Relaxed point defects in BaAl2O4 (P6322)

Each is one defect in a periodic cell, named by the atoms that it adds and removes. Nearby atoms may have rearranged, and its site needn't be the most stable one. Unless it was free, the lattice is the bulk crystal's, which may come from another functional.

One interstitial Al atom (Al17Ba8O32, atomic moments summing to 0.4 μB), loosely relaxed in r2SCAN:
57
Lattice="-5.2034 0 8.8947 -5.2034 0 -8.8947 -5.2034 -9.0126 0" pbc="T T T"
O -6.88 -2.84 -8.824
Ba -5.443 -0.21 -6.868
O -9.829 -5.967 -6.694
Ba -7.533 -4.244 -6.659
Al -8.319 -7.161 -6.333
Al -10.352 -6.096 -4.984
Al -7.892 -1.51 -4.98
O -6.162 -1.746 -4.779
O -11.373 -7.47 -4.73
O -8.69 -6.367 -4.44
O -5.947 -4.58 -4.389
O -8.725 -2.946 -4.409
Al -5.289 -3.017 -3.951
O -3.044 -0.173 -3.786
Al -7.614 -7.564 -3.713
O -10.593 -2.996 -2.302
O -5.662 -2.812 -2.251
O -12.727 -7.503 -2.235
Ba -7.869 -4.417 -2.205
Ba -5.207 -0.027 -2.189
O -7.445 -7.072 -2.057
Al -10.457 -2.987 -0.555
Al -12.933 -7.508 -0.475
Al -5.357 -2.98 -0.527
Al -7.743 -7.434 -0.375
O -4.577 -4.509 -0.232
O -9.481 -1.597 -0.158
O -4.349 -1.613 -0.165
O -9.469 -7.38 -0.075
O -9.666 -4.461 -0.053
O -1.922 -0.035 -0.123
O -12.032 -6.055 -0.039
O -7.072 -0.052 0.025
O -6.918 -2.913 0.243
Al -2.731 -1.48 0.413
O -6.844 -6.248 0.545
Al -10.365 -5.978 0.479
Al -5.117 -6 0.478
Al -7.897 -1.501 0.58
Ba -10.502 -8.966 2.197
O -10.208 -5.943 2.233
O -2.901 -1.412 2.168
Ba -7.845 -4.445 2.334
O -8.22 -1.564 2.32
Al -10.356 -6.047 3.988
O -6.127 -1.763 4.121
Al -7.869 -1.532 4.061
O -5.894 -4.624 4.408
O -11.207 -7.487 4.501
O -8.702 -6.124 4.547
O -3.331 -0.04 4.567
O -8.765 -2.929 4.668
Al -5.236 -3.06 4.845
Al -7.747 -7.533 4.923
Ba -7.818 -4.577 6.692
Ba -5.166 -0.034 6.662
O -9.468 -7.367 8.689

One interstitial Al atom (Al17Ba8O32, charge +2, atomic moments summing to 0.4 μB), loosely relaxed in r2SCAN:
57
Lattice="-5.2034 0 8.8947 -5.2034 0 -8.8947 -5.2034 -9.0126 0" pbc="T T T"
O -9.585 -6.47 -7.03
Ba -5.253 -0.208 -6.771
Ba -7.874 -3.994 -6.611
Al -10.124 -6.167 -5.316
O -11.33 -7.336 -4.955
O -8.399 -6.447 -4.913
Al -7.714 -1.357 -4.811
O -6.008 -1.554 -4.517
O -5.967 -4.47 -4.325
O -8.607 -2.751 -4.242
O -3.154 -0.155 -4.032
Al -5.168 -2.967 -3.922
Al -7.75 -7.575 -3.688
O -12.418 -7.07 -2.387
O -10.476 -3.439 -2.222
O -5.191 -2.882 -2.168
Ba -5.192 -0.01 -2.176
O -8.264 -7.115 -2.074
Ba -7.733 -4.417 -2.143
Al -13.061 -7.52 -0.82
Al -10.57 -3.159 -0.448
Al -5.265 -2.926 -0.414
O -7.375 -0.128 -0.437
Al -7.926 -7.371 -0.344
O -7.151 -8.934 -0.131
O -1.843 -2.789 -0.076
O -6.954 -2.948 0.032
O -9.583 -1.793 0.001
O -4.485 -4.407 0.076
O -6.836 -6.109 0.226
O -4.42 -1.513 0.175
Al -5.087 -6.036 0.254
O -12.407 -6.424 0.431
O -9.507 -7.362 0.452
O -10.077 -4.56 0.475
Al -7.902 -1.537 0.452
Al -2.706 -1.359 0.472
Al -10.672 -6.14 0.814
Al -12.98 -6.988 2.202
Ba -7.806 -4.466 2.233
O -7.857 -1.48 2.235
O -2.614 -1.347 2.279
O -11.207 -6.331 2.538
Ba -5.153 -0.122 2.45
O -5.409 -4.533 3.848
Al -7.773 -1.565 4.016
Al -10.533 -6.051 4.2
O -8.783 -6.111 4.242
O -6.081 -1.802 4.437
O -8.693 -2.99 4.464
O -8.44 -8.912 4.667
Al -7.662 -7.344 4.809
Al -5.097 -3.163 4.909
O -11.233 -7.404 5.044
Ba -7.971 -4.437 6.711
Ba -5.201 -0.287 6.689
O -9.563 -7.179 8.06

One interstitial Al atom (Al17Ba8O32, charge +3), loosely relaxed in r2SCAN:
57
Lattice="-5.2034 0 8.8947 -5.2034 0 -8.8947 -5.2034 -9.0126 0" pbc="T T T"
O -8.974 -7.322 -7.963
Ba -5.34 -0.89 -6.929
Ba -7.629 -4.299 -6.654
Al -9.057 -7.366 -6.206
O -8.417 -8.708 -5.21
O -8.791 -6.244 -4.82
Al -7.822 -1.439 -4.801
Al -10.657 -6.001 -4.729
O -5.894 -4.414 -4.548
O -8.733 -2.835 -4.281
O -6.138 -1.598 -4.317
Al -7.688 -7.474 -4.047
Al -5.136 -2.984 -3.891
O -11.391 -7.076 -3.609
O -7.899 -7.729 -2.376
Ba -7.674 -4.443 -2.255
O -5.033 -3.321 -2.162
Ba -5.156 -0.116 -2.112
Al -10.376 -3.008 -0.663
Al -7.753 -7.598 -0.595
Al -12.925 -7.466 -0.387
Al -5.152 -3.171 -0.408
O -9.368 -1.595 -0.357
O -6.633 -6.313 -0.219
O -9.544 -4.484 -0.226
O -6.861 -2.96 -0.194
O -12.151 -9.005 -0.099
O -11.966 -6.046 -0.149
O -9.384 -7.383 -0.047
O -4.265 -1.72 -0.012
O -1.854 -0.082 -0.037
O -11.859 -2.814 0.273
Al -7.727 -1.525 0.259
Al -10.308 -5.949 0.362
O -4.566 -4.571 0.508
Al -2.643 -1.538 0.511
Al -5.208 -6.163 0.718
O -7.924 -1.716 1.988
O -10.305 -5.876 2.125
Ba -7.813 -4.463 2.073
Ba -10.221 -8.87 2.191
O -2.695 -1.487 2.304
O -5.526 -6.699 2.485
Al -7.74 -1.435 3.682
Al -10.299 -5.896 3.882
O -5.928 -4.368 4.126
O -6.09 -1.448 4.217
O -11.261 -7.274 4.385
O -8.635 -6.02 4.402
O -8.723 -2.612 4.471
O -8.48 -8.917 4.578
Al -5.265 -2.905 4.811
Al -7.933 -7.402 5.23
O -5.573 -2.953 6.538
Ba -7.771 -4.51 6.608
Ba -5.269 -0.086 6.565
O -8.464 -7.348 6.934

Al in place of one O atom (Al17Ba8O31, atomic moments summing to 0.4 μB), loosely relaxed in r2SCAN:
56
Lattice="-5.2034 0 8.8947 -5.2034 0 -8.8947 -5.2034 -9.0126 0" pbc="T T T"
Ba -7.814 -4.641 -6.678
Ba -5.481 -0.028 -6.644
Al -10.37 -6.094 -5.015
Al -7.759 -1.651 -4.877
O -11.257 -7.502 -4.491
O -8.726 -6.125 -4.407
O -5.872 -4.531 -4.424
O -6.075 -1.655 -4.427
O -8.703 -3.004 -4.343
O -3.232 -0.073 -4.307
Al -7.721 -7.506 -4.004
Al -5.117 -3.03 -3.956
O -10.677 -3.004 -2.359
Ba -10.278 -9.003 -2.28
Ba -7.786 -4.55 -2.254
O -12.706 -7.72 -2.195
O -7.712 -7.503 -2.234
O -5.076 -3.03 -2.203
Al -10.516 -3.031 -0.621
Al -13.12 -7.548 -0.504
Al -7.813 -7.492 -0.5
Al -5.248 -2.899 -0.458
O -9.613 -1.609 -0.167
O -9.514 -7.395 -0.091
O -9.717 -4.509 -0.149
O -1.764 -2.965 -0.063
O -6.955 -2.704 -0.088
O -12.122 -6.143 -0.019
O -6.982 -6.052 0.049
O -4.314 -1.505 0.022
O -7.153 -9.004 0.114
O -4.595 -4.359 0.214
Al -7.958 -1.326 0.307
Al -10.428 -6.001 0.435
Al -5.264 -5.962 0.408
Al -2.635 -1.575 0.494
Al -12.868 -8.326 1.953
O -5.19 -6.228 2.135
Ba -7.772 -4.475 2.148
O -8.073 -1.23 2.124
O -10.24 -5.94 2.194
Ba -9.849 -8.834 2.268
O -2.581 -1.696 2.254
Al -7.766 -1.509 3.878
Al -10.309 -6.01 3.959
O -6.046 -1.696 4.086
O -5.938 -4.579 4.265
O -8.669 -2.931 4.348
O -11.214 -7.392 4.512
O -8.647 -6.232 4.478
O -3.246 -0.111 4.499
Al -5.238 -3.076 4.807
Al -7.693 -7.615 4.978
Ba -5.251 -0.029 6.57
Ba -7.868 -4.597 6.695
O -9.615 -7.074 8.274

Ba in place of one Al atom (Al15Ba9O32, charge +1), loosely relaxed in r2SCAN:
56
Lattice="-5.2034 0 8.8947 -5.2034 0 -8.8947 -5.2034 -9.0126 0" pbc="T T T"
Ba -10.307 -8.816 -7.023
O -7.272 -1.517 -6.561
Ba -7.499 -4.409 -6.545
Al -10.378 -5.833 -5.251
O -11.461 -7.19 -5.165
Al -7.66 -1.507 -4.828
O -8.763 -6.115 -4.685
O -8.773 -2.852 -4.587
O -8.614 -8.996 -4.411
O -5.918 -4.653 -4.05
Al -7.875 -7.469 -3.991
O -6.261 -1.841 -3.825
Al -5.148 -3.156 -3.556
O -12.283 -7.445 -2.363
O -10.476 -2.98 -2.352
Ba -8.128 -4.415 -2.254
O -7.894 -7.321 -2.229
Ba -5.016 -0.18 -2.125
O -4.832 -3.309 -1.774
Ba -5.26 -5.882 -0.922
Al -12.775 -7.696 -0.654
Al -10.529 -3.01 -0.563
O -14.486 -7.888 -0.479
Al -8.042 -7.487 -0.454
O -7.194 -8.988 -0.083
O -9.918 -4.573 -0.127
Al -5.228 -2.937 -0.077
O -1.797 -2.882 -0.109
O -9.52 -1.689 -0.115
O -6.906 -0.198 -0.076
O -9.728 -7.531 0.003
O -6.956 -2.993 -0.009
O -12.237 -6.232 0.187
O -7.371 -6.05 0.175
Al -7.87 -1.56 0.435
O -4.278 -1.607 0.44
Al -10.515 -6.067 0.542
Al -2.539 -1.48 0.625
O -4.649 -4.145 1.233
O -5.096 -5.466 1.795
Ba -7.87 -4.543 2.167
O -8.013 -1.505 2.188
Ba -10.524 -8.975 2.277
O -10.341 -5.933 2.322
Al -7.944 -1.507 3.94
Al -10.379 -6.062 4.096
O -5.963 -4.451 4.307
O -6.221 -1.588 4.303
O -8.439 -9.01 4.487
O -11.379 -7.449 4.463
O -8.778 -2.887 4.631
O -8.764 -6.179 4.722
Al -7.613 -7.503 4.833
Al -5.24 -2.939 4.759
Ba -7.47 -4.568 6.546
Ba -5.303 -0.189 6.533

Ba in place of one Al atom (Al15Ba9O32, charge +3), loosely relaxed in r2SCAN:
56
Lattice="-5.2034 0 8.8947 -5.2034 0 -8.8947 -5.2034 -9.0126 0" pbc="T T T"
Ba -10.352 -8.84 -6.997
Ba -7.494 -4.393 -6.555
O -7.271 -1.498 -6.575
Al -10.396 -5.891 -5.211
O -11.418 -7.271 -5.061
Al -7.662 -1.507 -4.844
O -8.748 -6.114 -4.726
O -8.785 -2.848 -4.617
O -8.573 -8.963 -4.283
O -5.918 -4.649 -4.09
Al -7.832 -7.416 -3.949
O -6.296 -1.87 -3.795
Al -5.144 -3.166 -3.569
O -10.484 -3.002 -2.389
O -12.386 -7.456 -2.339
Ba -8.085 -4.231 -2.343
O -7.788 -7.149 -2.177
Ba -5.074 -0.142 -2.161
O -4.89 -3.419 -1.776
Ba -5.357 -5.959 -1.19
Al -12.78 -7.626 -0.62
Al -10.487 -3.016 -0.587
Al -8.014 -7.524 -0.45
O -14.504 -7.822 -0.399
O -9.473 -1.671 -0.191
O -1.996 -0.024 -0.154
O -9.812 -4.563 -0.148
Al -5.239 -2.996 -0.095
O -1.744 -2.915 -0.094
O -9.696 -7.494 -0.019
O -6.956 -2.964 0.047
O -6.941 -0.119 0.004
O -12.199 -6.145 0.129
O -7.28 -6.168 0.39
O -4.26 -1.706 0.448
Al -10.484 -6.027 0.532
Al -7.873 -1.525 0.484
Al -2.524 -1.516 0.607
O -4.802 -4.314 1.242
O -5.147 -5.616 1.726
Ba -7.946 -4.45 2.247
O -8.096 -1.474 2.226
Ba -10.461 -8.969 2.304
O -10.356 -5.917 2.301
Al -7.951 -1.459 3.98
Al -10.371 -6.056 4.065
O -5.973 -4.469 4.246
O -6.221 -1.59 4.276
O -11.337 -7.439 4.509
O -3.25 -0.003 4.478
O -8.749 -6.147 4.679
Al -5.256 -2.956 4.709
O -8.771 -2.854 4.664
Al -7.646 -7.503 4.84
Ba -7.495 -4.561 6.55
Ba -5.245 -0.247 6.485

Ba in place of one Al atom (Al15Ba9O32, atomic moments summing to 0.9 μB), loosely relaxed in r2SCAN:
56
Lattice="-5.2034 0 8.8947 -5.2034 0 -8.8947 -5.2034 -9.0126 0" pbc="T T T"
Ba -7.837 -4.654 -6.784
Ba -10.585 -8.926 -6.667
Al -7.849 -1.508 -5.001
Al -10.401 -6.061 -4.826
O -5.955 -4.523 -4.559
O -6.16 -1.656 -4.559
O -8.761 -2.914 -4.491
O -11.411 -7.369 -4.246
O -8.77 -6.126 -4.219
O -8.401 -9.005 -4.035
Al -5.256 -3.039 -3.967
Al -7.693 -7.425 -3.786
Ba -5.308 -0.11 -2.353
Ba -7.943 -4.336 -2.323
O -10.537 -2.999 -2.317
O -5.482 -3.064 -2.206
O -13.359 -7.494 -2.069
O -7.327 -7.124 -2.066
Al -7.946 -7.602 -0.453
Al -10.359 -2.99 -0.549
Al -5.16 -2.837 -0.467
Al -12.816 -7.606 -0.384
O -9.676 -7.465 -0.424
Ba -5.292 -6.117 -0.35
O -9.327 -1.622 -0.268
O -4.206 -1.395 -0.253
O -1.801 -0.05 -0.171
O -12.002 -6.084 -0.106
O -9.592 -4.493 -0.129
O -6.845 -0.135 -0.092
O -4.084 -4.088 0.026
O -11.953 -2.865 0.099
O -6.744 -2.891 0.295
Al -10.3 -6.017 0.356
Al -2.596 -1.512 0.411
Al -7.792 -1.476 0.542
O -14.159 -7.724 0.713
O -7.486 -6.452 0.758
Ba -10.39 -8.981 2.142
O -10.318 -6.093 2.114
O -2.762 -1.384 2.154
O -5.063 -6.131 2.307
Ba -7.827 -4.496 2.302
O -8.094 -1.338 2.273
Al -10.399 -6.024 3.869
Al -7.865 -1.434 4.01
O -6.131 -1.634 4.248
O -11.335 -7.422 4.332
O -5.981 -4.535 4.379
O -8.775 -6.083 4.508
O -3.334 -0.02 4.518
O -8.749 -2.83 4.614
Al -5.25 -3.023 4.814
Al -7.91 -7.489 5.06
Ba -5.26 -0.203 6.51
Ba -7.714 -4.432 6.705

Ba in place of one Al atom (Al15Ba9O32, charge +2, atomic moments summing to 2.6 μB), loosely relaxed in r2SCAN:
56
Lattice="-5.2034 0 8.8947 -5.2034 0 -8.8947 -5.2034 -9.0126 0" pbc="T T T"
Ba -10.561 -9.011 -6.648
Ba -7.75 -4.622 -6.65
Al -7.824 -1.505 -4.983
Al -10.407 -6.091 -4.933
O -5.956 -4.531 -4.516
O -8.743 -2.92 -4.52
O -6.153 -1.652 -4.471
O -11.41 -7.381 -4.311
O -8.766 -6.162 -4.337
O -8.389 -9.006 -3.99
Al -5.249 -3.051 -3.927
Al -7.679 -7.422 -3.794
Ba -7.976 -4.34 -2.391
Ba -5.311 -0.042 -2.402
O -10.492 -3.051 -2.343
O -5.463 -3.152 -2.162
O -13.35 -7.458 -2.091
O -7.351 -7.088 -2.051
Al -10.368 -3.033 -0.56
Al -7.9 -7.653 -0.465
Ba -5.264 -5.996 -0.542
Al -5.28 -2.759 -0.473
Al -12.845 -7.6 -0.402
O -9.605 -7.467 -0.27
O -9.398 -1.633 -0.207
O -4.186 -1.443 -0.231
O -1.779 -0.078 -0.155
O -12.034 -6.095 -0.078
O -9.583 -4.531 -0.126
O -6.89 -0.128 -0.08
O -12.003 -2.931 0.027
O -4.101 -3.923 0.189
O -6.821 -2.891 0.289
Al -10.347 -6.011 0.403
Al -2.56 -1.542 0.435
O -14.304 -7.699 0.593
Al -7.847 -1.464 0.567
O -7.394 -6.459 0.773
O -5.095 -6.125 2.147
Ba -10.389 -8.986 2.227
O -10.332 -6.064 2.151
O -2.687 -1.402 2.167
O -8.093 -1.317 2.303
Ba -7.906 -4.404 2.35
Al -10.383 -6.024 3.906
Al -7.862 -1.427 4.044
O -5.948 -4.547 4.288
O -6.132 -1.645 4.27
O -11.299 -7.43 4.381
O -8.747 -6.056 4.507
O -3.339 -0.024 4.513
O -8.747 -2.837 4.626
Al -5.229 -3.038 4.771
Al -7.91 -7.49 5.027
Ba -5.242 -0.229 6.498
Ba -7.647 -4.441 6.593

Ba in place of one Al atom (Al15Ba9O32, charge -1), loosely relaxed in r2SCAN:
56
Lattice="-5.2034 0 8.8947 -5.2034 0 -8.8947 -5.2034 -9.0126 0" pbc="T T T"
O -6.199 -1.914 -8.519
Ba -10.386 -8.962 -6.649
Ba -7.862 -4.5 -6.603
Al -10.337 -6.033 -4.879
Al -7.884 -1.519 -4.903
O -8.47 -8.992 -4.466
O -6.18 -1.686 -4.508
O -11.324 -7.394 -4.396
O -5.926 -4.542 -4.393
O -8.723 -6.135 -4.208
O -8.805 -2.832 -4.209
Al -7.725 -7.524 -3.86
Al -5.214 -3.026 -3.903
Ba -5.185 -0.026 -2.34
Ba -7.84 -4.386 -2.241
O -7.596 -7.66 -2.085
O -12.961 -7.446 -2.128
O -5.329 -3.018 -2.135
Al -10.452 -2.926 -0.632
O -8.774 -2.495 -0.609
O -10.718 -4.619 -0.453
Al -12.997 -7.937 -0.422
Al -8.141 -7.331 -0.404
Al -4.806 -2.788 -0.446
O -3.933 -1.28 -0.351
O -9.884 -7.384 -0.298
O -6.836 -0.36 -0.176
O -14.655 -8.311 -0.094
Ba -5.17 -5.994 -0.14
O -7.65 -5.719 -0.005
O -3.654 -4.014 -0.045
Al -7.576 -1.815 0.437
Al -10.748 -6.076 0.462
O -12.429 -6.617 0.573
O -6.222 -2.943 0.574
O -7.414 -8.44 0.734
Al -2.517 -1.164 0.655
Ba -10.397 -8.986 2.069
O -8.157 -1.589 2.087
O -10.265 -5.902 2.157
O -5.055 -5.995 2.285
Ba -7.691 -4.569 2.309
O -2.99 -1.655 2.278
Al -7.874 -1.513 3.822
Al -10.366 -5.998 3.912
O -6.143 -1.656 4.025
O -11.301 -7.396 4.4
O -8.525 -8.993 4.508
O -8.717 -6.117 4.489
O -5.899 -4.537 4.512
O -8.729 -2.859 4.554
Al -5.33 -2.937 4.872
Al -7.784 -7.5 5.005
Ba -5.197 -0.081 6.531
Ba -7.657 -4.574 6.62
O -5.73 -2.663 6.568

Ba in place of one O atom (Al16Ba9O31, charge -4, atomic moments summing to 0.8 μB), loosely relaxed in r2SCAN:
56
Lattice="-5.2034 0 8.8947 -5.2034 0 -8.8947 -5.2034 -9.0126 0" pbc="T T T"
Ba -7.517 -4.359 -6.674
Ba -5.192 -0.333 -6.67
Al -7.825 -1.484 -4.908
O -11.271 -7.383 -4.381
O -8.777 -6.104 -4.396
O -5.932 -4.486 -4.439
O -8.685 -2.889 -4.362
O -6.167 -1.575 -4.368
O -3.364 -0.067 -4.398
Al -7.843 -7.533 -3.995
Al -5.183 -2.976 -3.955
Al -10.399 -6.006 -3.547
O -13.011 -7.641 -2.226
O -7.806 -7.63 -2.228
Ba -7.807 -4.549 -2.23
O -10.449 -2.865 -2.243
O -5.118 -2.866 -2.21
Ba -10.41 -9.004 -2.148
Al -5.213 -6.001 -0.901
Al -13.044 -7.501 -0.462
Al -7.772 -7.531 -0.461
Al -10.42 -2.974 -0.498
Al -5.205 -3.021 -0.456
O -4.343 -7.38 -0.068
O -6.838 -6.102 -0.06
O -6.92 -2.876 -0.115
O -1.72 -2.881 -0.068
O -9.441 -1.573 -0.073
O -1.837 -0.062 -0.059
O -12.231 -8.986 0.016
O -12.1 -6.103 0.002
O -4.476 -4.56 -0.037
O -9.678 -4.487 -0.013
O -9.446 -7.448 0.056
O -4.317 -1.592 0.054
Al -10.406 -6.027 0.422
Al -7.779 -1.479 0.454
Al -2.636 -1.5 0.486
Ba -10.393 -8.934 2.222
Ba -5.219 -6.072 2.222
O -10.412 -6.029 2.22
Ba -8.105 -4.345 2.215
O -7.781 -1.512 2.204
O -2.617 -1.509 2.237
Al -10.411 -6.027 4.018
Al -7.761 -1.503 3.955
O -8.582 -8.996 4.434
O -11.371 -7.447 4.385
O -8.718 -6.108 4.437
O -6.084 -1.594 4.395
O -5.931 -4.561 4.49
O -8.683 -2.884 4.497
Al -7.774 -7.506 4.905
Al -5.193 -3.024 4.897
Ba -10.414 -9.002 6.595
Ba -7.809 -4.525 6.667

Ba in place of one O atom (Al16Ba9O31, atomic moments summing to 0.8 μB), loosely relaxed in r2SCAN:
56
Lattice="-5.2034 0 8.8947 -5.2034 0 -8.8947 -5.2034 -9.0126 0" pbc="T T T"
O -6.884 -2.931 -8.862
O -9.481 -7.401 -8.782
Ba -7.484 -4.588 -6.694
Ba -5.21 -0.164 -6.668
Al -10.396 -6.051 -5.202
Al -7.856 -1.517 -4.919
O -11.326 -7.401 -4.475
O -8.741 -6.158 -4.527
O -6.175 -1.64 -4.483
O -3.352 -0.06 -4.473
O -5.994 -4.587 -4.43
O -8.772 -2.912 -4.382
Al -5.207 -3.053 -4.108
Al -7.841 -7.548 -3.988
O -5.13 -3.104 -2.368
Ba -10.416 -8.999 -2.263
O -13.057 -7.501 -2.215
O -7.836 -7.54 -2.229
Ba -7.803 -4.613 -2.226
O -10.386 -3.104 -2.082
Al -5.185 -3.08 -0.679
Al -13.042 -7.511 -0.461
Al -7.772 -7.546 -0.47
Al -10.383 -3.054 -0.341
O -6.837 -2.899 -0.114
O -4.289 -1.677 -0.112
O -12.24 -9.005 -0.029
O -9.464 -7.477 0.002
O -6.856 -6.156 0.039
O -12.054 -6.126 -0.037
O -9.614 -4.593 -0.003
O -4.496 -4.538 0.027
O -1.847 -0.059 -0.001
O -9.431 -1.64 0.071
Al -10.388 -6.074 0.443
Al -7.738 -1.51 0.464
Al -2.637 -1.541 0.461
Al -5.228 -6.032 0.777
Ba -10.392 -8.79 2.231
O -10.423 -6.125 2.226
Ba -8.106 -4.591 2.24
Ba -5.214 -3.051 2.223
O -7.508 -1.54 2.218
O -2.842 -1.547 2.217
Al -10.43 -6.07 4.01
Al -7.754 -1.539 3.972
O -5.899 -4.542 4.429
O -8.719 -2.931 4.363
O -11.341 -7.476 4.477
O -8.755 -6.13 4.46
O -3.362 -0.002 4.464
O -6.12 -1.681 4.591
Al -7.788 -7.515 4.927
Al -5.205 -3.082 5.123
Ba -10.397 -8.998 6.722
Ba -7.799 -4.56 6.664

Ba in place of one O atom (Al16Ba9O31, charge -3, atomic moments summing to 1.1 μB), loosely relaxed in r2SCAN:
56
Lattice="-5.2034 0 8.8947 -5.2034 0 -8.8947 -5.2034 -9.0126 0" pbc="T T T"
Ba -7.491 -4.398 -6.66
Ba -5.2 -0.466 -6.669
Al -7.821 -1.495 -4.898
O -11.263 -7.377 -4.373
O -8.764 -6.11 -4.417
O -5.907 -4.474 -4.427
O -8.689 -2.907 -4.379
O -3.331 -0.075 -4.391
O -6.163 -1.584 -4.347
Al -7.829 -7.531 -3.997
Al -5.158 -2.968 -3.934
Al -10.399 -5.95 -3.613
O -10.505 -2.847 -2.259
Ba -10.407 -8.97 -2.153
O -13.012 -7.63 -2.226
O -7.806 -7.586 -2.228
Ba -7.809 -4.567 -2.229
O -5.065 -2.843 -2.193
Al -5.214 -5.946 -0.836
Al -13.049 -7.509 -0.465
Al -7.784 -7.532 -0.46
Al -10.444 -2.968 -0.517
Al -5.211 -3 -0.459
O -4.351 -7.373 -0.077
O -6.918 -2.895 -0.096
O -1.735 -2.891 -0.055
O -9.447 -1.583 -0.092
O -1.872 -0.075 -0.069
O -12.238 -8.998 -0.001
O -9.463 -7.43 0.041
O -12.109 -6.104 -0.003
O -6.852 -6.108 -0.039
O -9.701 -4.476 -0.022
O -4.54 -4.508 0.141
O -4.356 -1.588 0.123
Al -10.419 -6.015 0.413
Al -7.784 -1.489 0.444
Al -2.658 -1.513 0.501
Ba -10.4 -8.893 2.222
Ba -5.218 -6.183 2.224
O -10.409 -5.997 2.221
Ba -8.121 -4.385 2.204
O -7.764 -1.546 2.191
O -2.625 -1.544 2.25
Al -7.741 -1.512 3.94
Al -10.396 -6.014 4.028
O -5.872 -4.508 4.311
O -6.047 -1.588 4.33
O -8.575 -9.006 4.444
O -11.352 -7.429 4.401
O -8.705 -6.108 4.439
O -8.667 -2.891 4.486
Al -7.768 -7.514 4.907
Al -5.188 -3.002 4.899
Ba -10.414 -8.968 6.598
Ba -7.807 -4.544 6.665

Ba in place of one O atom (Al16Ba9O31, charge +1, atomic moments summing to 0.4 μB), loosely relaxed in r2SCAN:
56
Lattice="-5.2034 0 8.8947 -5.2034 0 -8.8947 -5.2034 -9.0126 0" pbc="T T T"
O -6.798 -2.922 -8.553
Ba -7.6 -4.787 -6.662
Ba -5.142 -0.11 -6.705
Al -10.367 -6.033 -5.2
O -11.453 -7.384 -4.87
Al -7.911 -1.507 -4.869
O -6.197 -1.636 -4.574
O -6.035 -4.547 -4.488
O -8.82 -6.169 -4.358
O -3.357 -0.086 -4.404
O -8.799 -2.905 -4.266
Al -5.246 -3.029 -4.117
Al -7.85 -7.562 -3.945
O -5.135 -3.082 -2.391
O -12.709 -7.429 -2.293
Ba -10.367 -9.007 -2.238
O -7.743 -7.543 -2.176
Ba -7.812 -4.618 -2.201
O -10.593 -3.176 -2.048
Al -5.161 -3.063 -0.7
Al -12.951 -7.507 -0.547
Al -7.741 -7.563 -0.417
Al -10.399 -3.047 -0.328
O -6.8 -2.915 -0.097
O -4.235 -1.686 -0.144
O -7.015 -0.015 -0.093
O -9.439 -7.437 0.021
O -12.027 -6.107 -0.02
O -4.459 -4.512 0.009
O -9.415 -1.645 0.016
O -9.573 -4.531 0.093
O -1.829 -0.069 0.085
O -6.819 -6.204 0.182
Al -7.728 -1.517 0.425
Al -10.364 -6.031 0.457
Al -5.109 -6.059 0.642
Al -2.634 -1.537 0.559
Ba -10.47 -8.728 2.234
O -10.391 -6.053 2.246
Ba -5.232 -3 2.223
O -7.533 -1.528 2.187
Ba -7.996 -4.769 2.276
O -3.015 -1.514 2.286
Al -7.793 -1.552 3.942
Al -10.447 -6.041 4.032
O -8.811 -2.947 4.191
O -5.927 -4.547 4.397
O -11.372 -7.442 4.468
O -8.793 -6.126 4.532
O -6.162 -1.723 4.56
O -3.403 -0.001 4.565
Al -7.768 -7.513 4.877
Al -5.256 -3.103 5.154
Ba -7.82 -4.597 6.678
Ba -5.219 -0.003 6.691
O -9.46 -7.368 8.687

O in place of one Al atom (Al15Ba8O33, charge -1), loosely relaxed in r2SCAN:
56
Lattice="-5.2034 0 8.8947 -5.2034 0 -8.8947 -5.2034 -9.0126 0" pbc="T T T"
Ba -10.605 -8.551 -7.224
O -9.725 -5.937 -6.704
Ba -7.527 -4.443 -6.655
Al -10.319 -5.982 -4.968
Al -7.779 -1.484 -4.967
O -11.308 -7.383 -4.808
O -5.893 -4.532 -4.452
O -8.773 -2.881 -4.537
O -8.738 -6.093 -4.282
O -6.235 -1.708 -4.184
O -8.351 -9.006 -3.949
Al -5.197 -3.056 -3.83
Al -7.71 -7.398 -3.744
O -12.553 -7.422 -2.351
O -10.556 -3.055 -2.361
Ba -7.883 -4.343 -2.286
Ba -5.188 -0.065 -2.218
O -5.213 -3.265 -2.058
O -7.478 -7.006 -2.032
Al -12.988 -7.566 -0.626
Al -10.496 -3.05 -0.602
Al -7.876 -7.524 -0.377
O -2.019 -0.161 -0.375
Al -5.322 -2.987 -0.332
O -9.644 -7.469 -0.25
O -9.735 -4.558 -0.13
O -9.545 -1.682 -0.119
O -7.047 -0.077 -0.095
O -12.167 -6.154 0.062
O -4.359 -1.61 0.064
O -6.983 -2.903 0.159
Al -10.451 -6.069 0.402
Al -2.647 -1.566 0.423
Al -7.939 -1.447 0.53
O -4.432 -4.266 0.559
O -7.329 -6.763 1.061
O -5.313 -5.321 1.12
Ba -10.45 -8.984 2.165
O -10.358 -6.036 2.174
Ba -7.866 -4.592 2.205
O -2.47 -1.476 2.17
O -8.082 -1.186 2.263
Al -10.362 -6.039 3.94
Al -7.889 -1.398 3.996
O -6.151 -1.638 4.173
O -5.972 -4.52 4.257
O -8.527 -8.992 4.419
O -11.34 -7.402 4.387
O -8.718 -6.128 4.495
O -8.746 -2.824 4.578
Al -7.687 -7.51 4.823
Al -5.268 -3.002 4.776
Ba -5.271 -0.008 6.574
Ba -7.837 -4.626 6.682
O -9.482 -7.63 8.411
O -6.966 -2.998 8.821
